Relaxed structures from a DFT study of an O vacancy near the interface of amorphous SiO2 on amorphous InGaZnO4

They can include metastable forms and reference structures, such as a clean host or a free molecule. Learned potentials proposed many of the starting structures, and made any amorphous part.

A periodic cell (Ga40In40O299Si70Zn40, charge +2), relaxed in HSE06:
489
Lattice="11 11 0 -11 11 0 0 0 26.3236" pbc="T T T"
O -3.954 4.532 0.048
O -6.647 7.412 0.057
O -3.213 10.007 0.138
O 4.694 10.384 0.099
Zn 0.848 16.805 0.082
O 7.577 9.913 0.241
Si 9.265 9.911 0.204
Zn 0.564 5.807 0.404
O 1.699 7.504 0.539
O -4.365 12.941 0.465
O 6.771 12.882 0.454
Zn 8.956 13.028 0.533
O 4.775 14.862 0.526
O 1.526 18.685 0.498
O 2.072 2.428 0.649
Ga -4.614 11.184 0.573
O 9.77 11.347 0.625
O 2.43 13.53 0.597
O -6.42 14.785 0.557
O 2.067 10.487 0.746
Ga 6.24 11.156 0.722
O -1.316 6.072 0.817
In -5.446 5.841 0.943
In 5.403 5.755 0.893
O -4.144 7.437 0.964
O -0.818 9.14 0.99
O -8.078 10.518 0.959
Zn -1.509 12.735 1.045
O 6.869 7.214 1.094
O -1.126 19.756 1.213
O -1.53 16.438 1.464
In -2.159 7.661 1.688
Ga 1.007 8.93 1.74
Zn 2.981 3.877 1.838
O 1.293 15.987 1.758
Zn 3.039 15.014 1.868
In 1.808 12.225 2.047
O -1.848 3.13 2.126
O 1.093 4.763 2.104
In -9.053 11.96 2.138
Ga 0.763 19.557 2.054
In -2.336 18.244 2.192
O -5.175 10.772 2.274
O -0.085 13.381 2.357
Ga -0.273 15.249 2.376
Zn -6.715 9.513 2.504
O 6.007 10.798 2.502
O 4.345 16.463 2.648
O 4.337 5.541 2.677
Ga -0.263 3.642 2.83
Zn 4.485 9.536 2.763
O -2.308 12.022 2.772
O 2.61 8.68 2.899
O 2.522 19.456 2.944
O -0.082 7.688 3.001
O -10.283 10.3 3.014
O 0.672 10.576 2.96
O -4.942 14.093 3.137
O -7.813 13.522 3.249
O 5.926 13.84 3.202
O -0.194 18.434 3.245
O -2.893 8.689 3.327
Zn -3.498 10.493 3.337
O 3.418 11.147 3.328
O 0.603 2.106 3.413
Zn 7.83 13.571 3.366
O 2.679 13.729 3.378
O -7.541 10.954 3.561
O -4.017 5.606 3.744
Zn 0.721 6.047 3.655
Zn 3.619 7.114 3.653
O 8.099 8.552 3.749
In -6.007 12.367 3.727
Zn 3.579 17.986 3.689
Zn 7.431 10.341 3.797
Zn -3.33 13.315 3.779
Ga 5.51 15.527 3.796
Ga -5.41 15.704 3.841
O -3.873 16.721 3.932
Ga 2.07 10.159 4.131
In -0.619 11.907 4.141
In 5.053 12.197 4.052
O -0.717 15.686 4.114
O -5.975 8.288 4.22
Ga -8.879 9.895 4.238
O 8.547 11.913 4.188
O 5.056 8.315 4.306
O -0.698 4.687 4.367
Zn -4.218 7.515 4.371
Zn 0.663 16.977 4.386
In -0.397 0.717 4.634
In -1.213 8.344 4.646
O -4.25 11.686 4.734
O 2.267 6.346 4.832
In -1.159 19.27 4.915
Zn 6.808 7.406 4.956
Ga -8.561 13.258 4.958
O 2.44 17.155 5
Ga 2.419 13.328 5.145
O 1.328 11.827 5.25
In -2.649 5.13 5.324
O -1.085 10.231 5.341
O 6.245 10.963 5.272
In -2.415 15.836 5.348
O -9.315 11.593 5.41
O 4.68 4.848 5.454
O -1.548 13.227 5.484
O 4.73 15.553 5.462
O -2.657 7.168 5.569
O 7.296 14.304 5.573
O 2.232 9.341 5.741
O -6.786 12.998 5.686
O -3.941 14.409 5.746
O -0.427 20.937 5.741
O -8.444 9.008 5.781
O 4.056 12.75 5.803
O 1.772 3.7 5.912
O -2.374 17.89 5.885
Zn 5.132 9.407 5.967
O 0.013 7.407 6.124
Zn -6.338 8.874 6.077
O 0.164 18.045 6.138
Zn -0.18 3.81 6.186
Ga 2.997 5.09 6.225
Ga 1.806 7.634 6.204
O -0.924 2.001 6.252
In 7.895 12.36 6.302
Ga 3.133 15.993 6.342
O 1.884 14.584 6.392
In -3.31 12.426 6.485
Ga 1.823 18.565 6.672
Ga 5.688 14.648 6.786
Ga -5.526 14.736 6.764
O 6.288 7.995 6.932
O -4.984 7.926 7.114
O -1.531 5.025 7.197
In 1.534 10.733 7.235
Zn -0.615 13.619 7.214
O 2.775 6.579 7.33
Zn -1.346 10.115 7.263
In -9.076 10.558 7.3
Ga -6.619 12.022 7.258
O -1.733 15.843 7.391
O -6.751 10.226 7.466
O 4.352 10.159 7.534
O -3.247 10.624 7.468
O 8.157 10.639 7.457
Ga 4.401 11.982 7.545
O 6.041 12.896 7.518
O 2.94 17.392 7.53
Ga -1.108 17.645 7.509
Ga -0.984 6.833 7.572
Zn -0.985 20.962 7.645
O -4.387 5.013 7.693
O -5.101 12.925 7.731
O 3.775 4.047 7.79
Ga -3.686 8.904 7.911
Ga 7.52 8.969 7.882
O -0.284 11.593 7.933
O 4.025 14.892 7.908
O -4.692 15.947 7.983
O -1.897 8.347 8.125
O 2.634 12.24 8.126
O -8.234 12.343 8.089
O -2.416 13.39 8.229
O -1.794 19.238 8.217
Zn -0.657 1.807 8.271
Ga 2.307 14.042 8.34
O 1.559 19.695 8.262
Zn 5.707 6.783 8.433
O 1.446 9.025 8.429
O 8.447 13.349 8.374
Zn -5.341 6.627 8.524
O -10.72 11.125 8.47
Ga 2.405 3.052 8.574
Ga -3.047 4.125 8.608
Ga -3.116 15.095 8.616
O 0.582 3.391 8.701
O 0.488 14.295 8.724
O 0.311 6.358 8.847
O 0.262 17.257 8.81
In 2.267 7.158 9.321
Ga 6.729 12.573 9.315
O 4.332 7.711 9.478
Zn -1.414 12.184 9.512
Ga -4.582 12.455 9.525
In 2.222 17.947 9.486
Ga -0.193 4.801 9.649
O -6.751 7.638 9.579
O 6.805 9.149 9.58
In 4.702 9.706 9.627
O 4.958 11.804 9.629
Ga -0.278 15.72 9.607
O -4.22 9.08 9.681
In -6.33 9.583 9.834
Zn 4.742 15.055 9.819
Zn -6.094 15.289 9.764
O -2.037 4.969 9.911
O 6.583 14.368 9.906
O -6.093 11.594 10.029
O -4.379 14.25 9.975
O -2.101 15.807 10.014
Zn 0.887 20.639 10.058
Zn 0.977 9.651 10.202
O 3.024 14.009 10.182
O -7.794 14.037 10.277
O 3.462 5.641 10.517
O -4.718 6.191 10.473
O -3.177 11.719 10.474
O -4.73 17.119 10.521
O 3.477 16.527 10.611
O -0.676 10.554 10.729
O 7.607 11.795 10.723
O -8.26 10.126 10.828
In -2.632 9.551 10.903
In 8.281 9.812 10.864
O 2.908 10.159 10.855
O 10.266 10.373 10.853
In 3.216 12.166 11.035
In -7.872 12.13 11.116
O 1.344 18.963 11.146
Ga -3.066 5.892 11.222
O 1.438 7.997 11.189
O 0.555 4.979 11.327
O 0.489 15.94 11.294
Ga -3.083 16.789 11.287
O -1.242 2.496 11.431
Ga -6.253 6.708 11.376
Ga 4.75 6.748 11.356
O -1.217 13.341 11.38
Zn 2.421 4.327 11.517
Zn 2.312 15.241 11.503
O -2.024 7.369 11.626
O -2.002 18.172 11.744
In -3.246 13.578 11.816
In 7.732 13.67 11.776
Ga -0.408 0.902 11.871
O 1.273 1.633 12.033
O -6.271 8.485 12.077
O 4.774 8.46 12.113
Ga -0.3 11.871 12.102
O 1.352 12.605 12.06
O -5.23 13.341 12.318
In 0.243 6.859 12.443
O 5.738 13.489 12.361
In 0.112 17.86 12.393
O -3.39 4.652 12.543
Zn -0.42 3.814 12.599
Zn -0.434 14.804 12.576
O -3.362 15.529 12.61
In -8.335 8.899 12.774
In 2.777 8.916 12.803
O -3.406 9.509 12.813
O 7.585 9.512 12.78
O 4.587 5.654 13.063
O 3.655 12.127 13.109
O 4.578 16.708 13.109
O -7.395 12.14 13.168
O 2.244 6.841 13.449
O 9.936 11.042 13.432
O 2.465 15.16 13.443
O 2.197 17.838 13.413
O 2.467 4.161 13.46
Zn -2.466 7.904 13.541
Ga -5.255 9.164 13.537
Ga 5.803 9.191 13.546
O -1.059 10.902 13.475
Zn -2.467 18.932 13.516
O -0.794 5.482 13.633
Si -5.852 12.493 13.567
Si 5.165 12.538 13.575
O -5.074 11.074 13.72
O 5.971 11.132 13.715
O -0.664 16.419 13.713
O -0.582 19.381 13.714
O -0.566 8.302 13.773
O -9.631 10.143 13.786
O 1.384 10.076 13.786
Zn 7.94 11.203 13.817
Si 3.163 5.585 13.925
In -4.988 15.217 13.921
In 6.001 15.229 13.896
Si 3.124 16.604 13.918
Zn -3.103 11.105 13.961
O -2.73 13.004 13.982
O 8.242 13.112 14.001
O -0.146 13.571 14.047
In 1.906 2.08 14.068
In 2.004 13.117 14.05
O -0.133 2.702 14.161
Si -0.118 9.78 14.242
Si -0.16 20.872 14.171
O -4.292 7.765 14.399
O 6.751 7.797 14.435
O -6.92 9.172 14.526
O 4.155 9.191 14.555
O -5.785 13.536 14.77
O 5.151 13.562 14.793
Si -1.525 2.548 14.986
Si -1.502 13.484 14.951
Si -1.224 5.437 15.197
Si -1.2 16.392 15.237
O -2.313 6.635 15.445
O -2.287 17.591 15.433
O -4.623 5.315 15.519
O 3.505 5.595 15.495
O -1.881 14.951 15.512
O -4.614 16.335 15.522
O 3.399 16.571 15.506
O -1.908 4.022 15.55
Si -3.961 6.731 15.632
Si -3.921 17.738 15.642
O -0.646 21.012 15.721
O -0.58 9.957 15.796
O -8.905 13.004 16.041
O 2.095 12.976 16.012
O 0.095 5.64 16.089
Si -6.933 9.669 16.082
Si 4.121 9.662 16.121
O -1.26 1.537 16.213
O -1.207 12.499 16.189
O 0.026 16.59 16.246
O -5.598 10.565 16.261
O 5.417 10.592 16.339
O -3.069 10.777 16.378
O -8.23 10.511 16.497
O 2.788 10.473 16.487
O 7.911 10.788 16.511
Si -1.459 10.983 16.683
Si 9.52 11.006 16.678
Si 3.672 5.089 17.03
O -4.341 7.407 17.039
Si 3.586 16.075 17.043
O 6.731 7.398 17.066
O -6.774 8.441 17.096
O 4.295 8.432 17.135
Si 2.487 11.935 17.148
O -6.54 14.704 17.081
O 4.394 14.701 17.11
Si -4.459 11.159 17.206
Si -8.504 11.97 17.18
Si 6.537 11.178 17.318
O -4.652 12.749 17.404
O 6.313 12.77 17.49
O 2.163 4.935 17.61
Si 0.645 5.479 17.591
O 2.102 15.909 17.688
Si 0.591 16.487 17.742
Si -5.736 7.477 17.863
Si 5.343 7.472 17.901
O 4.463 17.091 17.948
O 4.544 6.079 17.973
O -7.171 12.385 18.019
O 3.782 12.367 18.028
Si -5.997 13.49 17.967
Si 4.941 13.491 18
O 0.626 6.972 18.218
O 9.958 10.735 18.193
O -1.126 10.791 18.236
O 1.282 11.776 18.198
O -9.665 11.831 18.293
O 0.61 18.001 18.325
O -0.33 4.503 18.439
O -4.453 10.461 18.652
O -0.387 15.581 18.671
O 6.514 10.502 18.787
Si -0.041 0.649 19.084
Si -0.036 11.664 19.083
O -0.844 2.034 19.273
O -5.269 8.049 19.309
O -0.752 13.078 19.326
O 5.825 8.03 19.351
O -5.62 14.045 19.444
O 5.261 14.044 19.491
O 2.668 8.01 19.596
O 2.643 19.189 19.597
Si -0.569 3.546 19.718
Si 1.188 7.356 19.667
Si 1.248 18.384 19.745
Si -5.084 9.58 19.84
Si 5.926 9.551 19.947
Si -0.673 14.565 19.898
O -6.584 10.01 20.293
O 3.198 4.142 20.424
O 0.209 8.413 20.386
O 4.389 9.873 20.354
O -10.772 10.962 20.509
O 0.339 11.01 20.499
O 1.576 17.002 20.497
O 0.747 3.492 20.646
O -1.815 4.078 20.624
O 1.283 6.021 20.554
O 2.983 14.708 20.641
O 0.258 19.321 20.613
Si -6.258 14.796 20.707
Si 4.587 14.756 20.752
O -2.011 14.864 20.766
Si 3.394 8.714 20.867
Si -7.616 8.905 20.852
O 4.944 16.333 20.854
O 0.493 14.671 21
O -5.554 16.234 20.999
Si 1.811 4.602 21.075
O -4.176 9.758 21.142
Si 1.772 15.59 21.216
Si 0.677 9.664 21.307
O 6.757 9.719 21.313
Si 0.652 20.693 21.397
O 4.122 7.542 21.735
O -6.89 7.754 21.747
O 2.235 9.469 21.702
O -8.757 9.659 21.711
Si -6.009 6.434 22.026
O -6.166 13.84 22.012
Si 5.102 6.32 22.147
O 5.011 14.012 22.116
Si -2.122 3.886 22.195
O -4.456 6.776 22.195
O 7.598 13.952 22.441
Si -2.298 14.838 22.356
O 6.505 6.929 22.627
O -2.091 7.926 22.61
O -3.655 14.04 22.639
O 1.94 4.754 22.673
O -0.108 9.675 22.695
Si -4.155 10.281 22.681
Si 6.818 10.327 22.83
O 1.959 15.953 22.778
O -0.095 20.756 22.813
O -0.808 3.313 22.928
O -4.905 11.703 22.87
O 6.131 11.794 22.91
O -2.411 16.36 22.904
O -2.046 19.002 22.865
O -2.392 5.316 22.953
O -2.574 10.529 22.987
Si -5.031 13.297 23.022
Si 6.194 13.393 23.011
Si -3.123 6.782 23.064
O 8.405 10.568 23.111
Si -1.55 9.315 23.258
O -1.14 14.184 23.278
Si -3.029 17.796 23.26
O 4.402 5.486 23.374
O 4.426 16.737 23.411
Si -1.517 20.426 23.459
O -4.724 9.146 23.648
Si 2.929 5.035 23.898
O 6.183 9.363 23.941
Si 3.027 16.128 23.951
Si -0.398 3.346 24.491
O -5.434 13.689 24.542
O 5.951 13.889 24.538
O 0.743 2.229 24.72
O -3.399 6.824 24.668
Si -0.492 14.381 24.744
O 3.136 14.684 24.674
O 2.912 3.672 24.779
O 2.434 6.322 24.776
O -1.409 9.088 24.846
O 0.846 13.503 24.81
O -3.176 17.826 24.891
O -7.971 11.91 25.027
O 2.98 11.892 24.988
O 2.451 17.286 25
O -0.038 4.838 25.06
O -8.08 9.128 25.06
O 2.884 9.084 25.053
O -0.272 16.009 25.052
O -1.335 20.358 25.059
O -1.8 3.087 25.291
Si 2.375 13.385 25.316
Si 2.229 2.306 25.358
In -2.215 5.235 25.516
In -4.632 8.458 25.53
In 6.401 8.32 25.646
Si 2.866 7.589 25.699
Si -7.536 10.518 25.761
Si 3.152 10.499 25.846
Si 2.843 18.691 25.826
O -5.901 10.344 25.86
O -1.598 14.116 25.923
In -2.306 16.154 25.889
Si -1.552 10.035 26.149
O -0.967 11.478 26.094
Si -5.142 14.152 26.062
Si 6.08 14.236 26.109
O -4.238 15.521 26.103
O 4.432 7.317 26.169

A periodic cell (Ga40In40O299Si70Zn40, charge +1, net moment 1 μB), relaxed in HSE06:
489
Lattice="11 11 0 -11 11 0 0 0 26.3236" pbc="T T T"
O -4.21 4.54 0.021
O -6.306 10.265 0.01
Si -1.731 10.031 0.062
O 7.583 9.957 0.15
O -3.396 10.072 0.088
Si 9.274 10.052 0.082
O 4.685 10.307 0.126
O -4.387 12.863 0.327
O -1.135 11.515 0.403
O 9.717 11.523 0.401
O 6.677 12.875 0.43
O 1.632 7.419 0.541
O -6.378 14.796 0.537
O 1.52 18.482 0.509
Zn 0.417 5.789 0.599
Zn -2.331 13.055 0.593
Zn 8.82 13.125 0.612
O 4.572 14.681 0.584
Zn 0.426 16.757 0.586
O 2.2 2.465 0.719
O 1.958 10.298 0.697
Ga -4.819 11.132 0.697
Ga 6.244 11.131 0.744
O 1.979 13.367 0.7
O -8.929 10.397 0.805
In -5.642 5.81 0.924
In 5.442 5.787 0.959
O -1.501 6.035 1.02
O -1.481 16.918 1.029
O 6.727 7.408 1.105
O -4.403 7.501 1.093
O -1.118 9.038 1.167
O -1.03 20.021 1.15
In 0.741 11.784 1.452
In -2.443 7.583 1.874
Zn 3.049 14.74 1.89
In -2.316 18.528 1.907
Ga 0.946 19.746 1.883
Zn 3.013 3.871 1.981
Ga 1.126 8.641 1.952
O 1.258 15.845 2.115
O -1.961 3.224 2.182
O 1.061 4.714 2.179
In -9.086 11.991 2.193
O -4.944 10.772 2.464
O 6.16 10.756 2.518
O 4.383 5.404 2.712
O 4.378 16.393 2.689
O -8.278 8.446 2.85
Zn -6.37 9.368 2.756
Zn 4.657 9.466 2.814
Ga -0.313 3.604 2.86
O 2.823 8.571 2.851
O -0.242 12.955 2.868
O 0.708 10.283 3.028
O 0.078 7.489 3.067
Zn -3.111 13.248 3.1
O -0.044 18.503 3.063
O 0.752 21.245 3.133
O -4.933 13.821 3.186
O 5.921 13.819 3.217
Ga 0.581 14.528 3.221
O 0.455 2.005 3.287
O -7.484 10.931 3.316
O 3.638 11.082 3.416
O -7.841 13.524 3.432
Zn 7.844 13.541 3.497
O 2.344 14 3.645
O -2.829 8.533 3.656
O 8.202 8.508 3.664
Zn 3.697 17.972 3.743
Zn 3.725 7.036 3.762
Ga -5.365 15.493 3.825
Ga 5.594 15.523 3.828
O -3.94 5.612 3.937
Zn 0.842 5.881 3.906
Zn -3.627 10.252 3.899
Zn 7.552 10.281 3.853
O -3.876 16.571 3.878
Zn 0.864 17.035 3.92
In -5.969 12.21 4.019
Ga 2.259 10.116 4.09
In 5.239 12.101 4.129
Ga -8.745 9.849 4.157
O -2.511 11.837 4.238
O 8.591 11.88 4.233
O -5.835 8.195 4.273
O 5.207 8.213 4.315
O -0.616 4.531 4.487
O -0.395 15.46 4.526
In -0.425 11.671 4.628
In -0.331 0.645 4.658
In -0.999 8.169 4.725
In -1.018 19.189 4.788
O 2.459 6.181 4.913
Zn 6.906 7.346 4.877
Zn -4.134 7.394 4.906
O 2.472 17.152 4.973
Ga -8.427 13.22 5.173
O -4.884 10.867 5.259
O 1.641 11.643 5.334
Ga 2.584 13.22 5.274
In -2.453 15.849 5.294
In -2.544 4.955 5.399
O 6.345 10.829 5.351
O -9.242 11.566 5.389
O -6.197 15.608 5.464
O 4.794 15.566 5.481
O 2.538 9.128 5.622
O 7.341 14.17 5.561
O -8.336 9.034 5.717
O -0.516 9.884 5.65
O -3.718 14.229 5.676
O -0.502 20.88 5.734
O -2.355 6.971 5.818
O 4.276 12.854 5.85
O -2.323 17.865 5.781
O -6.738 12.886 5.897
Zn -5.967 9.302 5.993
Zn 5.142 9.294 6.011
O 0.224 7.052 6.08
O 0.242 18.047 6.087
O 1.889 3.608 6.2
O -0.849 1.883 6.317
Zn -0.086 3.68 6.349
Ga 3.178 5.015 6.28
O -0.9 12.914 6.271
Ga 3.204 16.005 6.325
In -3.087 12.321 6.363
In 7.997 12.257 6.377
O 1.939 14.571 6.446
Ga 1.93 7.591 6.455
Zn -0.057 14.669 6.505
Ga 1.937 18.55 6.551
Ga -5.325 14.586 6.784
Ga 5.708 14.569 6.786
O -4.745 7.961 6.961
O 6.321 7.955 6.978
In 2.007 10.505 7.218
O -1.495 4.815 7.289
In -8.974 10.509 7.266
O -1.535 15.784 7.279
O 3.028 6.449 7.405
O -2.833 10.557 7.42
Ga -0.951 6.671 7.486
Zn -0.964 9.865 7.54
O 4.272 10.154 7.534
O 3.048 17.404 7.478
Ga -0.97 17.622 7.468
O -6.745 10.166 7.586
O 8.212 10.58 7.589
Ga -6.487 11.988 7.639
O -4.879 12.869 7.631
O 6.16 12.856 7.567
Zn -0.923 20.846 7.637
O -4.325 4.954 7.658
Ga 4.541 11.973 7.673
O -4.428 15.946 7.772
Ga -3.458 8.891 7.883
Ga 7.569 8.89 7.933
O -7.013 14.941 7.898
O 4.085 14.893 7.928
O 2.761 12.284 8.089
O -1.76 8.17 8.232
O 1.615 8.654 8.156
O -8.241 12.299 8.16
O -1.746 19.129 8.217
O 1.611 19.636 8.185
Zn -0.597 1.682 8.356
Zn -5.261 6.657 8.425
Zn 5.745 6.666 8.431
O 0.32 11.002 8.4
Zn -0.658 12.652 8.364
O -2.512 13.244 8.445
O 8.521 13.259 8.44
Ga 2.411 14.041 8.426
Ga 2.43 3.049 8.495
O -10.646 11.006 8.465
Ga -2.992 4.056 8.616
Ga -3.029 15.044 8.622
O 0.595 3.293 8.732
O 0.549 14.253 8.748
O 0.392 17.15 8.748
O 0.39 6.204 8.773
In 2.321 7.003 9.369
Ga -4.201 12.494 9.422
Ga 6.856 12.495 9.373
In 2.303 17.979 9.421
O -6.633 7.653 9.521
O 4.378 7.662 9.5
Ga -0.187 4.723 9.647
O -4.136 9.137 9.59
O 6.864 9.104 9.633
O 5.055 11.731 9.631
In -6.237 9.632 9.738
In 4.77 9.638 9.723
O -5.971 11.72 9.697
Ga -0.21 15.697 9.664
Zn -6.136 15.137 9.835
Zn 4.844 15.081 9.849
O -2.019 4.918 9.933
O 6.649 14.313 9.912
O -2.04 15.917 9.929
Zn 0.929 9.65 9.959
O -4.359 14.308 9.955
Zn 0.947 20.666 10.016
O 3.109 14.015 10.228
O -7.841 14.035 10.27
O -4.688 6.142 10.432
O -4.703 17.134 10.472
O 3.498 5.588 10.561
O 3.511 16.557 10.574
O 2.875 10.149 10.723
O -8.135 10.137 10.763
O -0.681 10.371 10.819
O -3.321 11.724 10.836
O 7.668 11.73 10.827
In -2.635 9.69 10.9
In 8.357 9.71 10.928
O 10.314 10.361 10.853
In -7.817 12.135 11.028
In 3.15 12.137 11.019
O 1.409 8.014 11.083
O 1.397 18.999 11.1
Ga -3.048 5.848 11.222
Ga -3.056 16.841 11.239
O 0.551 4.982 11.32
Ga -6.207 6.737 11.325
Ga 4.782 6.747 11.338
O 0.543 15.982 11.325
O -1.22 2.507 11.438
O -1.219 13.515 11.439
Zn 2.389 4.305 11.527
Zn 2.374 15.284 11.518
O -2.005 7.285 11.668
O -2.006 18.272 11.69
Ga -0.403 11.902 11.844
In -3.245 13.653 11.827
In 7.75 13.652 11.814
Ga -0.397 0.903 11.861
O 1.302 1.595 11.992
O 1.292 12.598 11.995
O -6.238 8.49 12.069
O 4.75 8.501 12.069
In 0.152 6.912 12.339
O 5.728 13.5 12.337
O -5.262 13.493 12.367
In 0.143 17.909 12.363
Zn -0.42 3.843 12.611
O -3.387 4.633 12.566
Zn -0.421 14.84 12.625
O -3.38 15.628 12.589
In -8.289 8.915 12.746
In 2.702 8.918 12.732
O -3.418 9.482 12.806
O 7.578 9.488 12.832
O 4.574 5.712 13.079
O -7.374 12.137 13.093
O 3.623 12.147 13.074
O 4.585 16.713 13.076
O 2.202 6.863 13.382
O -1.057 11.036 13.398
O 9.941 11.041 13.418
O 2.475 15.17 13.448
O 2.209 17.857 13.389
O 2.468 4.176 13.459
Zn -2.473 7.904 13.535
Ga -5.233 9.196 13.537
Ga 5.759 9.201 13.543
Si 5.137 12.55 13.539
Zn -2.482 18.9 13.547
O -0.748 5.502 13.645
Si -5.861 12.538 13.562
O -0.578 8.383 13.688
O -5.055 11.128 13.679
O 5.936 11.138 13.67
Zn -3.075 11.195 13.742
O -0.739 16.493 13.663
O -0.588 19.383 13.706
O -9.623 10.127 13.76
O 1.382 10.135 13.755
Zn 7.918 11.197 13.776
Si 3.126 5.627 13.902
In -5.024 15.227 13.897
In 5.987 15.237 13.893
Si 3.136 16.619 13.895
In 1.921 2.07 14.002
O -2.753 13.087 14.008
In 1.922 13.069 14.003
O 8.239 13.092 13.999
O -0.131 2.685 14.144
Si -0.152 9.874 14.14
O -0.125 13.682 14.155
Si -0.154 20.873 14.153
O -4.315 7.783 14.419
O 6.67 7.775 14.42
O -6.905 9.211 14.522
O 4.091 9.218 14.525
O -5.853 13.546 14.794
O 5.152 13.557 14.772
Si -1.523 2.542 14.97
Si -1.518 13.538 14.98
Si -1.231 5.445 15.185
Si -1.232 16.444 15.201
O -2.325 6.642 15.416
O -2.335 17.635 15.418
O -1.909 4.02 15.52
O -4.63 5.323 15.521
O 3.417 5.647 15.49
O -1.898 15.015 15.539
O -4.64 16.314 15.524
O 3.432 16.625 15.484
Si -3.97 6.742 15.63
Si -3.982 17.734 15.631
O -0.644 10.016 15.694
O -0.64 21.019 15.709
O -8.897 12.99 15.973
O 2.141 13.004 15.968
O 0.042 5.656 16.137
Si -6.934 9.683 16.087
Si 4.066 9.686 16.091
O -1.279 1.538 16.208
O -1.27 12.532 16.215
O 0.039 16.678 16.151
O -5.615 10.591 16.29
O 5.386 10.595 16.295
O -8.25 10.499 16.513
O 2.753 10.506 16.52
O -3.102 10.765 16.496
O 7.895 10.768 16.493
Si -1.494 10.994 16.653
Si 9.503 11.002 16.657
Si 3.59 5.117 17.015
Si 3.604 16.11 17.014
O -4.326 7.402 17.057
O 6.668 7.394 17.058
O -6.763 8.449 17.099
O 4.237 8.451 17.102
Si -8.53 11.983 17.14
Si 2.483 11.994 17.14
O -6.618 14.735 17.059
O 4.402 14.731 17.08
Si -4.491 11.184 17.259
Si 6.51 11.181 17.269
O -4.69 12.781 17.407
O 6.315 12.778 17.427
O 2.094 4.958 17.636
Si 0.572 5.491 17.637
O 2.106 15.957 17.632
Si 0.585 16.497 17.643
Si -5.723 7.491 17.873
Si 5.273 7.488 17.876
Si -6.048 13.521 17.927
O 4.463 6.104 17.963
O -7.214 12.407 18.001
O 3.791 12.408 18.019
Si 4.962 13.518 17.955
O 4.471 17.104 17.959
O -1.053 10.735 18.175
O 9.932 10.746 18.181
O -9.725 11.909 18.224
O 1.272 11.936 18.205
O 0.529 6.977 18.284
O 0.547 17.972 18.313
O -0.404 4.519 18.496
O -0.391 15.516 18.492
O -4.554 10.533 18.74
O 6.448 10.524 18.748
Si -0.072 0.686 19.048
Si -0.067 11.694 19.034
O -0.917 2.043 19.289
O -5.264 8.067 19.326
O 5.735 8.062 19.329
O -0.927 13.042 19.276
O -5.672 14.086 19.404
O 5.336 14.077 19.437
O 2.564 8.068 19.611
O 2.579 19.079 19.626
Si 1.11 7.365 19.722
Si 1.136 18.355 19.749
Si -0.663 3.551 19.763
Si -0.667 14.548 19.75
Si -5.152 9.591 19.897
Si 5.84 9.586 19.905
O -6.677 9.934 20.339
O 4.308 9.924 20.326
O 3.097 4.052 20.414
O 0.302 11.029 20.448
O 0.128 8.399 20.48
O -10.724 11.006 20.461
O 3.095 14.972 20.466
O 0.152 19.371 20.528
O 1.27 6.022 20.593
Si -6.33 14.841 20.645
O 1.331 17.003 20.603
O 0.64 3.497 20.704
O -1.902 4.069 20.695
O 0.621 14.491 20.712
Si 4.678 14.82 20.687
O -1.908 15.075 20.671
O 5.276 5.328 20.871
Si -7.688 8.803 20.879
Si 3.304 8.785 20.864
O 5.23 16.333 20.892
Si 1.746 4.576 21.094
Si 1.748 15.542 21.111
O -4.296 9.768 21.249
Si 0.596 9.713 21.312
O 6.678 9.757 21.268
Si 0.599 20.706 21.34
O 4.03 7.62 21.741
O 2.155 9.537 21.718
O -8.833 9.563 21.727
O -6.975 7.637 21.767
O -6.112 13.966 21.988
O 4.942 13.98 22.041
Si -6.026 6.376 22.094
Si 5.003 6.375 22.068
Si -2.23 14.929 22.243
Si -2.2 3.94 22.276
O 6.458 6.943 22.436
O -4.568 6.927 22.472
O -3.533 14.026 22.482
O 7.515 14.016 22.555
O 1.91 4.705 22.688
O -0.211 9.816 22.687
O 1.877 15.658 22.712
O -0.19 20.808 22.726
O -2.143 8.025 22.841
Si 6.726 10.342 22.791
Si -4.282 10.357 22.767
O -2.111 19.015 22.816
O -4.964 11.819 22.879
O 6.056 11.81 22.902
O -0.876 3.404 23.03
O -2.481 5.394 22.991
Si -4.955 13.418 22.956
Si 6.088 13.406 23.013
O -0.951 14.335 23.03
O -2.474 16.379 22.976
O -2.704 10.595 23.097
O 8.31 10.576 23.083
Si -3.167 6.849 23.222
Si -3.146 17.85 23.19
O 4.368 5.521 23.32
O 4.318 16.532 23.346
Si 9.412 9.45 23.394
Si -1.599 9.463 23.374
O -4.949 9.358 23.824
Si 2.925 5.009 23.885
O 6.073 9.353 23.866
Si 2.875 16.016 23.907
O -5.268 13.918 24.47
O 5.743 13.865 24.537
Si -0.48 3.446 24.6
Si -0.482 14.383 24.576
O 2.387 6.278 24.749
O 2.307 17.289 24.746
O 2.952 3.631 24.754
O -3.427 6.894 24.835
O 0.691 13.288 24.773
O 2.917 14.652 24.813
O -3.394 17.879 24.803
O 0.683 2.362 24.876
O -1.307 9.429 24.959
O -1.352 20.378 24.981
O -8.217 9.043 25.051
O 2.889 9.014 25.056
O -8.089 11.872 25.096
O 2.931 11.861 25.115
O -0.158 15.883 25.14
O -0.161 4.938 25.191
Si 2.211 2.334 25.424
O -1.915 3.181 25.355
Si 2.194 13.31 25.401
O -1.856 14.103 25.431
In -4.868 8.429 25.587
In 6.23 8.399 25.628
In -2.303 16.25 25.624
In -2.35 5.247 25.683
Si 2.81 7.512 25.703
Si 2.706 18.541 25.696
Si -7.91 10.434 25.867
Si 3.127 10.415 25.884
Si -5.108 14.227 26.039
Si 5.895 14.175 26.112
O -6.732 7.244 26.151
O 4.364 7.234 26.174
O -4.112 15.503 26.314
